Relaxed surfaces of KClF4 (I4/mcm)

Miller indices refer to the conventional cell with roughly a = 6.0 Å, c = 10.8 Å. A slab's termination, or an adsorbate's site, needn't be the most stable one. Unless it was free, the lattice is the bulk crystal's, which may come from another functional.

A (100) slab (8 Cl, 32 F and 8 K atoms), relaxed in r2SCAN:
48
Lattice="6.0979 0 0 0 10.7452 0 0 0 26.5261" pbc="T T F"
F 1.014 1.248 7.857
F 5.084 4.125 7.857
F 5.084 6.62 7.857
F 1.014 9.498 7.857
Cl 0.063 0 8.688
Cl 6.035 5.373 8.688
K 3.049 2.686 8.783
K 3.049 8.059 8.783
F 5.168 1.308 9.551
F 0.93 4.064 9.551
F 0.93 6.681 9.551
F 5.168 9.437 9.551
F 2.158 1.283 10.861
F 3.94 4.089 10.861
F 3.94 6.656 10.861
F 2.158 9.462 10.861
K 0 2.686 11.697
K 0 8.059 11.697
Cl 3.073 0 11.773
Cl 3.024 5.373 11.773
F 3.98 1.28 12.677
F 2.118 4.092 12.677
F 2.118 6.653 12.677
F 3.98 9.465 12.677
F 0.931 1.28 13.849
F 5.167 4.092 13.849
F 5.167 6.653 13.849
F 0.931 9.465 13.849
Cl 0.024 0 14.753
K 3.049 2.686 14.829
Cl 6.073 5.373 14.753
K 3.049 8.059 14.829
F 5.207 1.283 15.666
F 0.891 4.089 15.666
F 0.891 6.656 15.666
F 5.207 9.462 15.666
F 2.119 1.308 16.975
F 3.979 4.064 16.975
F 3.979 6.681 16.975
F 2.119 9.437 16.975
K 0 2.686 17.743
K 0 8.059 17.743
Cl 3.112 0 17.838
Cl 2.986 5.373 17.838
F 4.063 1.248 18.669
F 2.035 4.125 18.669
F 2.035 6.62 18.669
F 4.063 9.498 18.669
